Relaxed point defects in SnMg2O4 (Fd-3m)

Each is one defect in a periodic cell, named by the atoms that it adds and removes. Nearby atoms may have rearranged, and its site needn't be the most stable one. Unless it was free, the lattice is the bulk crystal's, which may come from another functional.

One O vacancy (Mg24O47Sn12, charge +2), loosely relaxed in r2SCAN:
83
Lattice="-8.5721 -4.286 4.286 -4.286 4.286 8.5721 -4.286 8.5721 -4.286" pbc="T T T"
Mg -4.303 6.401 -2.093
O -6.372 6.475 -2.065
Mg -6.465 8.55 -2.079
O -10.616 4.198 -0.088
O -4.335 6.516 -0.057
Mg -2.182 2.208 -0.009
Mg -8.562 4.308 0.036
Mg -6.399 6.429 0.013
O -6.345 8.5 -0.038
O -4.203 2.061 0.094
O -6.485 4.378 0.106
O -8.515 6.385 0.147
Sn -12.382 4.78 0.477
Sn -7.486 1.079 1.069
Sn -7.505 9.626 1.078
O -10.816 2.091 2.043
Mg -10.724 0.023 2.136
O -4.223 0.046 2.1
O -2.214 2.046 2.082
O -8.512 4.422 2.107
O -6.399 6.367 2.095
O -8.648 -0.045 2.196
Mg -4.277 2.134 2.17
O -6.348 2.219 2.206
O -12.948 4.199 2.242
O -4.334 4.201 2.224
Mg -6.396 4.285 2.161
Mg -8.348 6.46 2.174
O -8.703 8.492 2.214
Sn -5.373 -1.109 3.233
Sn -9.682 3.24 3.177
Sn -5.297 7.529 3.243
O -8.678 -2.03 4.182
O -10.664 -0.045 4.212
Mg -6.474 2.142 4.215
O -8.69 6.508 4.17
O -10.646 8.492 4.158
Mg -8.586 0.012 4.274
O -8.543 2.089 4.317
O -4.38 2.225 4.279
O -6.34 4.228 4.254
Mg -12.824 4.309 4.296
Mg -4.261 4.295 4.277
O -10.752 4.422 4.348
O -12.714 6.386 4.345
Mg -8.571 8.58 4.288
O -6.518 8.641 4.33
O -8.522 10.814 4.338
O -6.506 0.03 4.38
Mg -10.687 6.46 4.511
Sn -7.524 5.378 5.335
Sn -11.792 1.077 5.374
Sn -11.783 9.626 5.355
O -6.617 2.061 6.244
O -8.53 8.641 6.341
O -8.48 0.031 6.354
Mg -6.454 0.13 6.406
Mg -8.645 2.142 6.386
O -12.753 4.377 6.374
Mg -14.938 8.549 6.395
O -10.654 2.219 6.512
O -8.606 4.228 6.519
Mg -10.699 4.285 6.463
Mg -12.847 6.428 6.461
O -10.764 6.367 6.461
O -14.924 6.475 6.488
O -6.389 6.519 6.472
O -12.897 8.499 6.515
O -4.194 4.384 6.56
Sn -5.498 3.13 7.363
Sn -9.628 -1.109 7.486
Sn -9.617 7.531 7.564
O -8.581 2.225 8.48
O -10.636 4.201 8.526
O -12.917 6.515 8.524
O -10.759 0.045 8.638
Mg -10.689 2.134 8.583
Mg -8.583 4.295 8.599
Mg -14.953 6.401 8.557
O -12.765 2.061 8.657
O -6.303 4.384 8.666
O -10.778 2.046 10.646
Mg -12.87 2.208 10.678

One Mg vacancy (Mg23O48Sn12, charge -2), loosely relaxed in r2SCAN:
83
Lattice="-8.5721 -4.286 4.286 -4.286 4.286 8.5721 -4.286 8.5721 -4.286" pbc="T T T"
Mg -4.303 6.381 -2.192
O -6.378 6.503 -2.07
Mg -6.42 8.572 -2.145
O -10.628 4.228 -0.076
O -4.361 6.517 -0.063
O -6.343 8.507 -0.086
Mg -2.146 2.14 0.001
Mg -8.575 4.285 0.004
Mg -6.427 6.428 -0.002
O -4.224 2.053 0.094
O -6.509 4.348 0.082
O -8.491 6.338 0.059
Sn -7.489 9.649 1.048
Sn -7.541 1.068 1.068
Sn -11.782 5.331 1.075
O -8.678 8.471 2.005
O -4.221 0.065 2.097
O -10.771 2.084 2.084
Mg -4.284 2.142 2.143
O -2.197 2.085 2.083
O -8.495 4.344 2.055
Mg -6.434 4.284 2.141
O -6.476 6.351 2.067
O -8.628 -0.084 2.237
O -6.371 2.199 2.2
O -12.931 4.227 2.228
O -4.348 4.218 2.186
O -10.655 6.488 2.198
Mg -8.551 6.477 2.189
Mg -10.667 8.594 2.189
Sn -9.644 3.244 3.21
Sn -5.334 7.491 3.202
Sn -5.354 -1.069 3.255
O -8.637 -2.097 4.218
O -10.618 -0.083 4.226
O -4.343 2.231 4.194
O -6.336 4.206 4.214
O -8.673 6.309 4.181
O -10.849 8.471 4.178
Mg -8.57 -0.001 4.284
O -6.522 0.083 4.342
Mg -6.422 2.144 4.282
Mg -12.851 4.285 4.28
Mg -4.27 4.285 4.271
Mg -10.666 6.477 4.302
O -8.502 2.096 4.351
O -10.799 4.344 4.359
O -12.796 6.338 4.362
O -6.291 8.672 4.392
O -8.466 10.835 4.387
Sn -11.784 1.067 5.317
Sn -7.498 5.336 5.361
Sn -11.807 9.653 5.363
O -8.512 0.083 6.331
O -12.772 4.349 6.344
O -4.213 4.364 6.337
Mg -8.572 2.144 6.433
O -6.503 2.102 6.35
Mg -10.713 4.285 6.421
Mg -12.858 6.428 6.427
O -10.789 6.353 6.377
Mg -6.474 8.548 6.381
Mg -14.999 8.573 6.435
O -10.654 2.2 6.484
O -8.641 4.205 6.518
O -14.927 6.505 6.477
O -6.35 6.468 6.504
O -12.94 8.507 6.511
O -8.463 8.673 6.564
Sn -9.598 -1.067 7.498
Sn -5.362 3.237 7.498
Sn -9.65 7.488 7.52
O -8.665 2.233 8.512
O -10.669 4.218 8.508
O -12.918 6.518 8.492
O -10.758 0.064 8.634
O -12.764 2.053 8.63
Mg -10.714 2.141 8.57
Mg -8.584 4.286 8.584
O -6.518 4.366 8.642
Mg -15.046 6.379 8.552
Mg -12.854 2.139 10.709
O -10.772 2.086 10.657

One Mg vacancy (Mg23O48Sn12, charge -1, atomic moments summing to 0.9 μB), loosely relaxed in r2SCAN:
83
Lattice="-8.5721 -4.286 4.286 -4.286 4.286 8.5721 -4.286 8.5721 -4.286" pbc="T T T"
Mg -4.302 6.376 -2.177
O -6.37 6.501 -2.073
Mg -6.42 8.572 -2.146
O -10.646 4.215 -0.069
O -4.356 6.511 -0.067
O -6.339 8.506 -0.087
Mg -2.144 2.142 0.006
Mg -8.581 4.286 0.01
Mg -6.427 6.428 -0.002
O -4.223 2.054 0.089
O -6.515 4.351 0.084
O -8.498 6.345 0.063
Sn -7.478 9.659 1.038
Sn -7.531 1.067 1.071
Sn -11.776 5.352 1.079
O -8.672 8.487 2.024
O -4.218 0.064 2.094
O -10.78 2.072 2.074
Mg -4.284 2.142 2.141
O -2.199 2.081 2.082
Mg -6.433 4.285 2.143
O -8.502 4.357 2.075
O -6.484 6.356 2.069
O -8.63 -0.082 2.229
O -6.37 2.203 2.201
O -12.924 4.215 2.209
O -4.35 4.22 2.19
O -10.647 6.499 2.208
Mg -8.552 6.482 2.172
Mg -10.676 8.596 2.18
Sn -5.357 -1.068 3.245
Sn -9.65 3.219 3.204
Sn -5.323 7.483 3.192
O -8.638 -2.091 4.218
O -10.626 -0.082 4.223
O -4.345 2.231 4.194
O -6.341 4.209 4.216
O -8.668 6.334 4.188
O -10.834 8.486 4.183
Mg -8.57 -0.001 4.285
O -6.514 0.081 4.346
Mg -6.424 2.143 4.278
Mg -12.845 4.285 4.273
Mg -4.27 4.285 4.271
Mg -10.684 6.482 4.303
O -8.503 2.089 4.352
O -10.78 4.356 4.352
O -12.793 6.344 4.357
O -6.307 8.656 4.386
O -8.474 10.812 4.381
Sn -11.784 1.067 5.324
Sn -7.479 5.332 5.374
Sn -11.817 9.658 5.379
O -8.51 0.081 6.34
O -6.506 2.097 6.349
O -12.771 4.351 6.339
O -4.215 4.361 6.343
Mg -8.578 2.143 6.431
Mg -10.712 4.284 6.421
Mg -12.856 6.428 6.428
O -10.785 6.355 6.371
Mg -6.463 8.547 6.389
Mg -15.001 8.572 6.434
O -10.654 2.203 6.486
O -8.639 4.21 6.513
O -14.927 6.5 6.484
O -6.348 6.474 6.507
O -12.942 8.505 6.516
O -8.468 8.656 6.543
Sn -9.61 -1.069 7.498
Sn -5.373 3.238 7.48
Sn -9.664 7.485 7.531
O -8.661 2.231 8.51
O -10.665 4.22 8.504
O -12.921 6.512 8.498
O -10.761 0.064 8.637
O -12.765 2.053 8.632
Mg -10.713 2.142 8.571
Mg -8.585 4.285 8.585
O -6.512 4.361 8.639
Mg -15.031 6.374 8.552
Mg -12.849 2.142 10.71
O -10.772 2.081 10.656

One Sn vacancy (Mg24O48Sn11, charge -4), loosely relaxed in r2SCAN:
83
Lattice="-8.5721 -4.286 4.286 -4.286 4.286 8.5721 -4.286 8.5721 -4.286" pbc="T T T"
O -6.398 6.459 -2.055
Mg -4.286 6.507 -2.147
Mg -6.38 8.556 -2.126
O -10.529 4.103 -0.197
Mg -2.065 2.13 0.018
Mg -8.648 4.292 -0.003
Mg -6.434 6.438 -0.001
O -4.382 6.462 -0.004
O -6.404 8.49 -0.029
O -4.232 2.069 0.076
O -6.499 4.342 0.073
O -8.462 6.359 0.073
Sn -7.462 1.069 1.067
Sn -7.523 9.664 1.057
O -4.288 0.006 2.136
O -10.782 2.018 2.077
O -2.278 2.069 2.087
O -8.452 4.345 2.081
Mg -6.43 4.291 2.141
Mg -8.662 6.427 2.133
O -6.51 6.359 2.094
Mg -10.711 8.534 2.147
Mg -10.707 -0.014 2.152
O -8.635 -0.04 2.162
Mg -4.301 2.104 2.161
O -6.347 2.225 2.211
O -4.37 4.206 2.225
O -8.612 8.542 2.225
O -13.055 4.103 2.329
O -10.547 6.635 2.312
Sn -9.73 3.29 3.129
Sn -5.365 7.507 3.218
Sn -5.464 -1.161 3.315
O -8.755 -1.933 4.104
O -10.697 -0.04 4.224
O -4.38 2.226 4.206
O -6.347 4.222 4.208
Mg -12.862 4.292 4.211
Mg -10.726 6.427 4.197
O -8.611 6.498 4.249
O -10.634 8.542 4.246
Mg -8.575 -0.04 4.284
O -6.499 0.151 4.348
O -8.548 2.14 4.311
Mg -6.448 2.175 4.306
Mg -4.25 4.272 4.275
Mg -8.58 8.567 4.279
O -10.778 4.345 4.407
O -12.786 6.359 4.397
O -6.49 8.65 4.355
O -8.505 10.601 4.354
Sn -11.802 9.663 5.336
Sn -11.792 1.069 5.397
Sn -7.502 5.331 5.357
O -4.213 4.344 6.299
O -10.765 6.359 6.349
O -8.51 0.151 6.36
O -6.454 2.149 6.405
Mg -8.554 2.175 6.411
O -12.786 4.341 6.359
Mg -10.718 4.291 6.429
Mg -12.86 6.438 6.425
O -8.504 8.65 6.369
O -10.648 2.224 6.512
O -8.652 4.222 6.512
O -14.914 6.459 6.461
O -6.391 6.492 6.468
O -12.887 8.49 6.455
Mg -14.984 8.556 6.478
Sn -9.544 -1.161 7.395
Sn -9.64 7.506 7.494
Sn -5.273 3.303 7.585
O -8.653 2.226 8.478
O -10.634 4.206 8.489
O -12.863 6.461 8.477
O -10.723 0.006 8.57
O -12.783 2.07 8.627
Mg -10.698 2.104 8.557
Mg -8.584 4.272 8.609
O -6.56 4.343 8.646
Mg -15.005 6.507 8.573
O -10.771 2.069 10.58
Mg -12.841 2.13 10.794

One interstitial O atom (Mg24O49Sn12, charge -2), loosely relaxed in r2SCAN:
85
Lattice="-8.5721 -4.286 4.286 -4.286 4.286 8.5721 -4.286 8.5721 -4.286" pbc="T T T"
Mg -4.274 6.498 -2.171
O -6.345 6.48 -2.103
Mg -2.225 2.092 -0.09
O -10.652 4.289 -0.053
O -4.353 6.522 -0.1
O -6.354 8.478 -0.088
O -4.258 2.061 0.026
Mg -8.58 4.323 0.018
Mg -6.429 6.445 -0.016
O -6.479 4.355 0.081
O -8.453 6.355 0.104
Sn -11.751 5.61 1.006
Sn -7.592 9.609 1.007
Sn -7.499 1.09 1.082
O -2.15 2.016 1.878
O -4.179 -0.005 1.971
Mg -10.708 0.02 2.131
Mg -2.106 -0.008 2.073
O -10.774 2.087 2.073
O -12.866 4.293 2.138
O -8.434 4.307 2.124
Mg -6.369 4.276 2.135
O -6.46 6.333 2.102
Mg -10.658 8.483 2.129
O -8.624 -0.045 2.239
Mg -4.208 2.063 2.176
O -6.323 2.2 2.232
O -4.32 4.241 2.18
Mg -8.542 6.405 2.19
O -8.552 8.445 2.338
O -10.553 6.336 2.406
Sn -9.656 3.224 3.23
Sn -5.376 7.548 3.21
Sn -5.324 -0.966 3.332
O -3.387 2.559 4.009
O -8.868 -2.266 4.08
O -10.709 -0.07 4.17
O -6.266 4.18 4.225
Mg -12.882 4.331 4.227
O -10.649 8.506 4.244
O -5.115 0.815 4.324
O -8.512 2.003 4.347
Mg -6.504 2.191 4.296
Mg -4.139 4.388 4.25
Mg -10.758 6.435 4.333
O -8.621 6.475 4.278
Mg -8.566 8.573 4.317
Mg -8.69 -0.164 4.365
O -10.798 4.319 4.396
O -12.863 6.378 4.372
O -6.474 8.676 4.387
O -8.505 10.655 4.356
O -6.861 -0.919 4.616
Sn -11.781 1.11 5.328
Sn -7.468 5.307 5.345
Sn -11.827 9.656 5.339
O -6.498 2.037 6.35
O -4.206 4.337 6.302
O -12.797 4.366 6.349
O -8.653 -0.021 6.429
Mg -8.598 2.046 6.446
Mg -10.729 4.291 6.421
Mg -12.921 6.433 6.421
O -10.814 6.365 6.368
O -6.373 6.517 6.427
O -8.502 8.669 6.365
O -10.66 2.24 6.486
O -8.641 4.178 6.451
O -14.981 6.471 6.518
O -12.9 8.507 6.53
Sn -5.329 3.209 7.468
Sn -9.658 7.52 7.472
Sn -9.909 -1.147 7.588
O -8.613 2.246 8.46
O -10.655 4.274 8.473
Mg -8.571 4.271 8.541
O -6.545 4.294 8.549
O -12.926 6.521 8.522
O -12.775 2.145 8.633
Mg -10.671 2.248 8.619
Mg -15.023 6.486 8.556
O -10.622 0.315 8.717
Mg -10.691 0.057 10.732
Mg -12.825 2.155 10.702
O -10.731 2.176 10.66

One interstitial O atom (Mg24O49Sn12, charge -1, atomic moments summing to 0.9 μB), loosely relaxed in r2SCAN:
85
Lattice="-8.5721 -4.286 4.286 -4.286 4.286 8.5721 -4.286 8.5721 -4.286" pbc="T T T"
Mg -4.302 6.413 -2.153
Mg -6.412 8.526 -2.198
O -6.361 6.454 -2.086
Mg -2.161 2.095 -0.066
O -4.359 6.479 -0.078
O -6.335 8.445 -0.065
O -4.227 2.061 0.037
O -10.657 4.233 -0.036
Mg -8.582 4.313 0.02
Mg -6.436 6.414 -0.001
O -6.492 4.339 0.09
O -8.502 6.389 0.097
Sn -7.513 1.062 1.072
Sn -11.822 5.398 1.068
Sn -7.465 9.585 1.101
O -4.162 -0.026 1.926
O -2.133 1.991 1.911
O -10.805 2.062 2.07
O -8.485 4.333 2.11
O -6.479 6.321 2.111
O -8.675 -0.058 2.204
Mg -4.214 2.057 2.179
O -6.355 2.172 2.222
O -12.914 4.192 2.193
Mg -6.399 4.243 2.154
O -4.329 4.199 2.215
Mg -8.573 6.422 2.163
O -10.652 6.458 2.246
Mg -10.769 8.524 2.17
O -8.619 8.469 2.289
Sn -9.689 3.217 3.208
Sn -5.362 7.507 3.226
Sn -5.301 -0.914 3.291
O -4.8 1.074 4.148
O -3.284 2.596 4.105
O -8.69 -2.123 4.167
O -10.707 -0.092 4.178
O -6.289 4.124 4.239
O -8.648 6.451 4.236
O -10.675 8.495 4.235
Mg -8.695 -0.062 4.337
Mg -6.557 2.041 4.276
Mg -12.883 4.282 4.273
Mg -4.195 4.379 4.282
Mg -10.768 6.429 4.291
Mg -8.591 8.55 4.299
O -6.738 -0.127 4.432
O -8.581 2.044 4.356
O -10.818 4.352 4.351
O -12.853 6.352 4.367
O -6.505 8.634 4.364
O -8.514 10.63 4.351
Sn -11.788 1.066 5.35
Sn -7.472 5.304 5.327
Sn -11.839 9.647 5.346
O -6.514 2.028 6.335
O -4.193 4.34 6.341
O -8.633 0.006 6.416
Mg -8.618 2.082 6.439
Mg -10.73 4.29 6.409
O -12.806 4.353 6.363
Mg -12.884 6.431 6.44
O -10.811 6.358 6.356
O -6.352 6.474 6.448
O -8.518 8.624 6.352
Mg -6.448 8.556 6.41
O -10.681 2.231 6.489
O -8.649 4.191 6.45
O -12.911 8.502 6.539
Mg -14.973 8.618 6.462
O -14.932 6.474 6.568
Sn -5.34 3.17 7.45
Sn -9.661 7.49 7.492
Sn -9.841 -1.141 7.564
O -8.614 2.24 8.458
O -10.651 4.26 8.47
Mg -8.551 4.282 8.514
O -12.929 6.511 8.528
Mg -10.673 2.24 8.621
O -6.482 4.313 8.555
Mg -15.013 6.435 8.583
O -10.617 0.284 8.721
O -12.765 2.118 8.655
Mg -12.814 2.162 10.725
O -10.733 2.177 10.707

One interstitial Mg atom (Mg25O48Sn12, charge +2), loosely relaxed in r2SCAN:
85
Lattice="-8.5721 -4.286 4.286 -4.286 4.286 8.5721 -4.286 8.5721 -4.286" pbc="T T T"
Mg -2.146 4.294 -2.147
O -6.334 6.54 -2.061
Mg -4.272 6.456 -2.126
O -10.608 4.374 -0.058
O -4.365 6.543 -0.05
Mg -2.166 2.122 -0.019
Mg -8.538 4.336 0.034
Mg -6.395 6.429 0.004
O -8.552 6.517 0.019
O -6.491 8.615 0.022
O -4.24 2.031 0.077
O -6.477 4.386 0.071
Sn -7.476 1.063 1.096
Sn -11.804 5.404 1.117
Sn -7.192 9.949 1.363
O -2.232 2.03 2.047
O -6.523 6.374 2.048
Mg -2.126 -0.002 2.117
O -10.778 2.101 2.123
Mg -4.288 2.145 2.109
Mg -6.426 4.287 2.144
O -8.5 4.386 2.094
O -8.54 8.622 2.082
O -8.631 -0.111 2.189
O -4.315 -0.066 2.208
O -6.327 2.196 2.244
O -4.355 4.186 2.196
O -12.936 4.256 2.249
Mg -8.566 6.429 2.178
O -10.631 6.541 2.238
Sn -5.616 -1.442 2.942
Sn -9.624 3.237 3.247
Sn -5.379 7.511 3.194
O -8.638 -2.099 4.173
O -10.668 -0.095 4.206
Mg -8.586 -0.032 4.248
O -6.375 4.186 4.217
O -8.621 6.544 4.207
O -10.608 8.541 4.206
O -6.362 -0.071 4.251
Mg -4.301 0.019 4.282
O -8.493 2.031 4.331
Mg -6.463 2.147 4.282
O -4.27 2.058 4.299
Mg -4.313 4.238 4.258
Mg -12.844 4.319 4.312
Mg -10.696 6.456 4.3
Mg -8.542 8.608 4.296
O -6.483 8.702 4.323
O -8.458 10.682 4.337
O -10.771 4.389 4.362
O -12.814 6.395 4.402
Sn -11.811 1.054 5.326
Sn -7.531 5.34 5.333
Sn -11.738 9.689 5.338
O -8.5 0.034 6.316
O -6.524 2.03 6.339
O -4.244 4.242 6.325
Mg -6.454 -0.002 6.445
Mg -8.591 2.123 6.403
O -10.66 2.202 6.439
Mg -10.719 4.294 6.426
O -12.826 4.417 6.372
O -10.737 6.388 6.366
O -8.496 8.675 6.372
O -8.653 4.191 6.475
Mg -12.719 6.517 6.508
O -6.418 6.488 6.484
O -12.917 8.665 6.536
O -14.683 6.704 6.75
Sn -9.64 -1.105 7.45
Sn -5.404 3.178 7.503
Sn -9.61 7.523 7.519
Mg -10.794 2.074 8.425
O -8.686 2.187 8.509
O -10.668 4.175 8.514
O -10.819 -0.046 8.613
O -12.863 2.016 8.567
Mg -8.606 4.255 8.554
O -6.54 4.318 8.642
O -12.852 6.565 8.578
Mg -14.923 6.516 8.712
O -11.046 1.904 10.386
Mg -13.005 2.075 10.637
Mg -10.73 0.011 10.702

One interstitial Mg atom (Mg25O48Sn12, charge +1, atomic moments summing to 0.7 μB), loosely relaxed in r2SCAN:
85
Lattice="-8.5721 -4.286 4.286 -4.286 4.286 8.5721 -4.286 8.5721 -4.286" pbc="T T T"
Mg -2.146 4.292 -2.145
O -6.33 6.542 -2.057
Mg -4.272 6.459 -2.124
O -10.606 4.363 -0.053
Mg -2.166 2.119 -0.018
Mg -8.539 4.343 0.032
Mg -6.398 6.437 0.005
O -8.54 6.514 0.031
O -4.364 6.544 -0.049
O -6.486 8.61 0.012
O -4.24 2.032 0.077
O -6.479 4.391 0.074
Sn -7.473 1.055 1.099
Sn -11.803 5.408 1.114
Sn -7.201 9.968 1.36
O -2.234 2.031 2.043
O -6.522 6.372 2.05
Mg -2.128 0 2.122
O -10.777 2.098 2.126
Mg -4.29 2.141 2.111
Mg -6.428 4.288 2.143
O -8.497 4.391 2.093
O -8.554 8.614 2.085
O -8.636 -0.114 2.192
O -4.308 -0.052 2.201
O -6.332 2.201 2.239
O -4.359 4.183 2.195
Mg -8.566 6.436 2.173
O -10.628 6.543 2.241
O -12.938 4.256 2.252
Sn -5.623 -1.441 2.94
Sn -9.624 3.241 3.246
Sn -5.384 7.522 3.188
O -8.644 -2.098 4.167
O -10.664 -0.097 4.203
O -6.377 4.183 4.212
O -8.62 6.544 4.207
O -10.605 8.541 4.205
O -6.369 -0.055 4.259
Mg -8.581 -0.034 4.251
Mg -4.299 0.017 4.28
O -8.494 2.032 4.33
Mg -6.46 2.142 4.28
O -4.295 2.062 4.275
Mg -4.314 4.233 4.257
Mg -12.851 4.323 4.313
Mg -10.695 6.459 4.299
Mg -8.543 8.61 4.291
O -6.485 8.701 4.336
O -8.454 10.679 4.348
O -10.772 4.391 4.365
O -12.798 6.393 4.405
Sn -11.81 1.05 5.326
Sn -7.531 5.336 5.333
Sn -11.742 9.693 5.339
O -8.497 0.035 6.314
O -6.528 2.031 6.337
O -4.245 4.24 6.321
Mg -6.45 0 6.443
Mg -8.589 2.119 6.404
O -10.658 2.201 6.438
Mg -10.717 4.292 6.425
O -12.81 4.416 6.372
O -10.732 6.385 6.366
O -8.493 8.676 6.371
O -8.655 4.189 6.48
Mg -12.716 6.517 6.51
O -6.419 6.487 6.486
O -12.911 8.651 6.537
O -14.667 6.709 6.764
Sn -9.637 -1.112 7.455
Sn -5.401 3.173 7.506
Sn -9.611 7.528 7.52
Mg -10.797 2.071 8.424
O -8.691 2.188 8.5
O -10.665 4.171 8.509
O -10.822 -0.047 8.612
O -12.871 2.016 8.558
Mg -8.605 4.253 8.561
O -6.542 4.32 8.645
O -12.845 6.564 8.585
Mg -14.921 6.516 8.714
O -11.057 1.893 10.374
Mg -13.006 2.072 10.634
Mg -10.726 0.009 10.705

One interstitial Sn atom (Mg24O48Sn13, charge +4), loosely relaxed in r2SCAN:
85
Lattice="-8.5721 -4.286 4.286 -4.286 4.286 8.5721 -4.286 8.5721 -4.286" pbc="T T T"
Mg -4.258 6.464 -2.151
O -6.299 6.534 -2.074
O -10.549 4.596 -0.116
O -4.333 6.577 -0.084
Mg -2.18 2.112 -0.04
Mg -6.331 6.402 -0.033
O -6.508 8.631 0.032
O -4.249 2.024 0.051
Mg -8.469 4.288 0.101
O -6.453 4.394 0.07
O -8.369 6.528 0.202
Sn -7.501 1.053 1.071
Sn -11.839 5.463 1.132
Mg -2.113 -0.028 2.022
O -2.299 1.997 2.036
Mg -4.342 2.318 2.023
Sn -6.573 9.13 1.998
O -10.77 2.132 2.058
Mg -6.446 4.314 2.124
O -8.501 4.394 2.117
O -6.511 6.544 2.058
O -8.541 8.632 2.061
O -8.684 -0.096 2.152
Mg -10.718 0.041 2.167
O -6.394 2.24 2.178
O -12.939 4.263 2.221
O -4.401 4.331 2.177
Mg -8.603 6.402 2.241
O -4.294 -0.261 2.297
O -10.644 6.535 2.273
Sn -5.467 -1.871 3.121
Sn -9.641 3.239 3.246
Sn -5.198 7.192 3.368
O -4.513 2.226 4.058
O -6.471 8.633 4.067
O -8.684 -2.074 4.198
O -10.68 -0.09 4.196
Mg -8.612 -0.033 4.24
Mg -6.548 2.319 4.231
Mg -12.782 4.323 4.238
O -6.393 4.332 4.17
O -8.654 6.578 4.239
O -10.636 8.551 4.207
O -6.279 -0.258 4.281
Sn -4.292 0.322 4.278
O -8.52 2.025 4.323
Mg -4.288 4.176 4.283
Mg -10.722 6.465 4.314
O -8.437 10.667 4.335
O -10.775 4.394 4.377
O -12.809 6.379 4.418
Mg -8.619 8.609 4.363
Sn -11.775 1.094 5.302
Sn -11.731 9.748 5.306
Sn -7.554 5.382 5.368
O -8.561 -0.002 6.318
O -6.535 1.998 6.272
O -4.293 4.277 6.338
Mg -8.612 2.112 6.39
O -13.074 4.349 6.384
Mg -10.695 4.327 6.423
O -10.8 6.417 6.372
O -6.401 6.55 6.445
O -8.478 8.679 6.369
Mg -6.549 -0.025 6.463
O -10.701 2.265 6.455
O -8.663 4.197 6.46
Mg -12.768 6.668 6.483
O -12.972 8.865 6.59
O -14.78 6.686 6.651
Sn -5.391 3.117 7.448
Sn -9.696 -1.17 7.465
Sn -9.612 7.525 7.501
Mg -10.688 2.066 8.466
O -8.659 2.213 8.456
O -10.708 4.191 8.457
Mg -8.618 4.253 8.525
O -12.892 6.575 8.538
O -10.806 -0.009 8.561
O -6.54 4.283 8.582
O -12.685 1.871 8.744
Mg -14.945 6.664 8.662
O -11.015 1.937 10.411
Mg -10.85 -0.049 10.574
Mg -12.963 2.065 10.74

One interstitial Sn atom (Mg24O48Sn13, charge +2), loosely relaxed in r2SCAN:
85
Lattice="-8.5721 -4.286 4.286 -4.286 4.286 8.5721 -4.286 8.5721 -4.286" pbc="T T T"
Mg -4.307 6.367 -2.211
O -6.344 6.497 -2.154
Mg -2.149 4.291 -2.136
O -6.109 8.311 -0.338
O -4.311 6.416 -0.155
O -10.627 4.27 -0.06
Mg -6.408 6.392 -0.067
O -4.226 2.072 0.04
Mg -2.158 2.171 -0.02
O -6.522 4.377 0.042
Mg -8.595 4.343 0.055
O -8.509 6.419 0.125
Sn -11.817 5.365 1.011
Sn -7.512 1.049 1.053
Sn -6.221 9.515 1.185
Mg -2.142 -0.015 2.048
O -4.232 0.074 2.042
O -2.249 2.066 2.044
O -12.922 4.136 2.034
O -6.555 6.414 2.031
O -10.795 2.064 2.073
Mg -4.339 2.18 2.076
O -6.418 2.264 2.125
Mg -6.44 4.342 2.09
O -8.523 4.367 2.099
O -8.627 -0.056 2.235
O -4.385 4.278 2.173
Mg -8.647 6.368 2.218
O -10.816 6.378 2.339
Mg -10.961 8.365 2.365
O -9.015 8.253 2.48
Sn -5.318 -1.129 3.147
Sn -9.661 3.21 3.193
Sn -5.444 7.38 3.321
O -4.61 2.424 4.015
Mg -12.702 4.115 4.016
Mg -6.612 2.359 4.103
O -8.635 -2.015 4.203
O -10.632 -0.075 4.208
O -6.422 4.358 4.179
Mg -8.603 0.02 4.277
Mg -4.323 4.339 4.27
O -8.707 6.452 4.296
O -10.824 8.382 4.345
O -8.502 10.582 4.301
O -6.279 0.128 4.417
O -8.533 2.073 4.362
O -10.795 4.311 4.386
O -13.061 6.257 4.448
Mg -10.727 6.352 4.373
Mg -8.642 8.506 4.363
O -6.532 8.64 4.352
Sn -11.772 1.061 5.328
Sn -4.544 1.032 5.382
Sn -7.541 5.377 5.43
Sn -11.84 9.702 5.351
O -6.283 2.013 6.301
O -13.063 4.361 6.341
O -8.578 0.077 6.356
Mg -8.63 2.145 6.41
Mg -10.746 4.264 6.436
O -4.218 4.371 6.37
O -10.797 6.318 6.409
O -8.51 8.611 6.361
O -10.693 2.227 6.489
O -8.653 4.169 6.5
O -6.349 6.519 6.495
Mg -12.71 6.679 6.598
O -12.93 8.66 6.577
O -14.695 6.736 6.689
Sn -9.742 -1.06 7.48
Sn -9.656 7.513 7.514
Sn -5.317 3.272 7.565
O -8.654 2.23 8.445
Mg -10.724 2.148 8.548
O -10.689 4.203 8.467
Mg -8.612 4.298 8.545
O -6.54 4.386 8.591
Mg -14.978 6.464 8.617
O -12.904 6.554 8.58
O -10.808 0.088 8.653
O -12.766 2.072 8.683
O -10.815 2.104 10.62
Mg -10.711 0.07 10.737
Mg -12.869 2.163 10.73
